Relaxed structures from a DFT study of SiH3OC(CH3)(CHC(CH3)(O)) adsorbed on Ru(10-11)

They can include metastable forms and reference structures, such as a clean host or a free molecule. Learned potentials proposed many of the starting structures, and made any amorphous part.

A slab (C5H10O2Ru56Si), relaxed in rev-vdW-DF2 with the first 28 atoms held:
74
Lattice="9.7555 0 0 -4.8777 9.4871 0 0 0 27.5" pbc="T T F"
Ru 3.493 0 6
Ru 8.371 1.355 6
Ru 3.493 2.711 6
Ru -1.385 4.066 6
Ru 3.493 5.421 6
Ru -1.385 6.777 6
Ru 3.493 8.132 6
Ru 0.866 0 6.343
Ru 5.743 1.355 6.343
Ru 0.866 2.711 6.343
Ru 5.744 4.066 6.343
Ru 0.866 5.421 6.343
Ru 5.744 6.777 6.343
Ru 0.866 8.132 6.343
Ru 7.241 0 8.058
Ru 2.363 1.355 8.058
Ru 7.241 2.711 8.058
Ru 2.363 4.066 8.058
Ru -2.515 5.421 8.058
Ru 2.363 6.777 8.058
Ru -2.515 8.132 8.058
Ru 4.614 0 8.401
Ru -0.264 1.355 8.401
Ru 4.614 2.711 8.401
Ru -0.264 4.066 8.401
Ru 4.614 5.421 8.401
Ru -0.264 6.777 8.401
Ru 4.614 8.132 8.401
Ru 1.236 0.006 10.136
Ru 6.096 4.075 10.145
Ru 6.071 6.794 10.092
Ru 6.111 1.359 10.177
Ru 1.216 2.714 10.151
Ru 1.225 5.437 10.153
Ru 1.243 8.139 10.203
Ru 8.36 0.017 10.462
Ru 3.501 1.334 10.508
Ru 8.348 2.728 10.482
Ru 3.473 4.067 10.483
Ru -1.407 5.431 10.48
Ru 3.487 6.773 10.473
Ru -1.377 8.131 10.512
Ru 0.161 1.381 12.116
Ru 5.003 2.736 12.139
Ru 0.14 4.062 12.143
Ru 4.979 5.416 12.145
Ru 5.028 8.129 12.111
Ru 5.009 0.005 12.245
Ru 0.135 6.76 12.154
Ru 2.337 0.023 12.423
Ru 2.351 2.732 12.419
Ru 7.223 4.054 12.423
Ru 2.335 5.41 12.425
Ru 7.277 1.45 12.471
Ru -2.515 6.745 12.492
Ru 2.417 8.101 12.538
H 5.589 6.823 13.345
O 7.772 0.08 13.998
C 1.888 8.78 14.5
C 0.571 9.45 14.484
Si -1.708 6.218 14.646
H -2.739 9.15 14.596
H 5.468 1.044 14.682
C -0.604 8.77 14.85
O -0.534 7.463 15.032
H -0.907 5.024 15.077
H 3.118 1.077 15.172
C -1.865 9.474 15.226
H 3.356 7.537 15.453
C 2.333 7.895 15.638
H -2.763 6.385 15.711
H 1.664 7.036 15.758
H -2.165 9.175 16.246
H 2.33 8.475 16.579

A slab (C5H10O2Ru56Si), relaxed in rev-vdW-DF2 with the first 28 atoms held:
74
Lattice="9.7555 0 0 -4.8777 9.4871 0 0 0 27.5" pbc="T T F"
Ru 3.493 0 6
Ru 8.371 1.355 6
Ru 3.493 2.711 6
Ru -1.385 4.066 6
Ru 3.493 5.421 6
Ru -1.385 6.777 6
Ru 3.493 8.132 6
Ru 0.866 0 6.343
Ru 5.743 1.355 6.343
Ru 0.866 2.711 6.343
Ru 5.744 4.066 6.343
Ru 0.866 5.421 6.343
Ru 5.744 6.777 6.343
Ru 0.866 8.132 6.343
Ru 7.241 0 8.058
Ru 2.363 1.355 8.058
Ru 7.241 2.711 8.058
Ru 2.363 4.066 8.058
Ru -2.515 5.421 8.058
Ru 2.363 6.777 8.058
Ru -2.515 8.132 8.058
Ru 4.614 0 8.401
Ru -0.264 1.355 8.401
Ru 4.614 2.711 8.401
Ru -0.264 4.066 8.401
Ru 4.614 5.421 8.401
Ru -0.264 6.777 8.401
Ru 4.614 8.132 8.401
Ru 6.106 1.353 10.12
Ru 1.232 2.71 10.124
Ru 6.097 4.082 10.149
Ru 1.214 5.435 10.144
Ru 6.079 6.771 10.14
Ru 1.218 8.141 10.108
Ru 1.202 0.005 10.153
Ru 8.348 0.027 10.487
Ru 3.498 1.382 10.495
Ru 8.351 2.729 10.48
Ru 3.489 4.084 10.513
Ru -1.409 5.434 10.493
Ru 3.485 6.771 10.493
Ru -1.422 8.124 10.494
Ru 0.109 1.355 12.148
Ru 0.103 9.466 12.119
Ru 4.973 2.703 12.232
Ru 0.128 4.072 12.175
Ru 4.998 5.425 12.218
Ru 0.158 6.794 12.164
Ru 4.979 8.158 12.153
Ru 2.354 0.03 12.419
Ru 7.226 1.297 12.416
Ru 2.339 2.697 12.42
Ru 2.311 8.15 12.39
Ru 7.254 4.017 12.49
Ru 2.368 5.453 12.474
Ru -2.518 6.832 12.482
H 0.644 2.748 13.357
H -3.404 8.174 13.46
Si -1.004 5.452 13.8
O 6.235 2.888 13.974
C 4.974 3.368 14.3
C 4.954 4.846 14.369
O 2.563 5 14.461
C 3.739 5.574 14.589
H 5.849 5.286 14.829
H 2.932 7.535 15.011
H 4.376 1.46 15.103
H 4.719 7.431 15.168
C 4.246 2.529 15.318
H 3.175 2.773 15.327
H -0.925 5.402 15.304
C 3.774 6.893 15.316
H 4.656 2.747 16.322
H 3.653 6.678 16.393

A slab (C5H10O2Ru56Si), relaxed in rev-vdW-DF2 with the first 28 atoms held:
74
Lattice="9.7555 0 0 -4.8777 9.4871 0 0 0 27.5" pbc="T T F"
Ru 3.493 0 6
Ru 8.371 1.355 6
Ru 3.493 2.711 6
Ru -1.385 4.066 6
Ru 3.493 5.421 6
Ru -1.385 6.777 6
Ru 3.493 8.132 6
Ru 0.866 0 6.343
Ru 5.743 1.355 6.343
Ru 0.866 2.711 6.343
Ru 5.744 4.066 6.343
Ru 0.866 5.421 6.343
Ru 5.744 6.777 6.343
Ru 0.866 8.132 6.343
Ru 7.241 0 8.058
Ru 2.363 1.355 8.058
Ru 7.241 2.711 8.058
Ru 2.363 4.066 8.058
Ru -2.515 5.421 8.058
Ru 2.363 6.777 8.058
Ru -2.515 8.132 8.058
Ru 4.614 0 8.401
Ru -0.264 1.355 8.401
Ru 4.614 2.711 8.401
Ru -0.264 4.066 8.401
Ru 4.614 5.421 8.401
Ru -0.264 6.777 8.401
Ru 4.614 8.132 8.401
Ru 1.224 0.009 10.148
Ru 6.102 1.364 10.149
Ru 1.231 5.428 10.149
Ru 1.229 2.721 10.153
Ru 6.104 4.075 10.151
Ru 6.111 6.782 10.161
Ru 1.226 8.139 10.151
Ru 8.357 0.01 10.482
Ru 3.48 1.356 10.486
Ru 8.346 2.728 10.497
Ru 3.494 4.069 10.484
Ru -1.411 5.417 10.503
Ru 3.488 6.786 10.483
Ru -1.405 8.134 10.491
Ru 5.009 0 12.148
Ru 0.136 1.368 12.147
Ru 5.023 2.711 12.141
Ru 0.161 4.073 12.14
Ru 5 5.425 12.139
Ru 0.162 6.78 12.136
Ru 5.004 8.15 12.145
Ru 2.34 0.025 12.425
Ru 7.221 1.332 12.421
Ru 2.356 2.716 12.43
Ru 2.357 5.427 12.431
Ru 2.352 8.144 12.43
Ru 7.263 4.059 12.508
Ru -2.518 6.814 12.466
H -1.444 6.627 14.342
O 7.484 4.056 14.563
H -3.264 6.529 14.585
C -2.27 6.377 15.084
H -0.783 2.26 15.433
C -2.117 4.949 15.452
H 7.346 1.854 15.949
H -2.178 7.088 15.914
C 8.352 2.094 16.328
C -1.757 4.582 16.79
H 8.742 1.244 16.9
C -1.436 3.31 17.19
H -1.709 5.396 17.515
O -1.089 3.054 18.475
H 0.04 5.185 19.45
Si -0.974 4.138 19.753
H -2.297 4.772 20.009
H -0.553 3.295 20.898
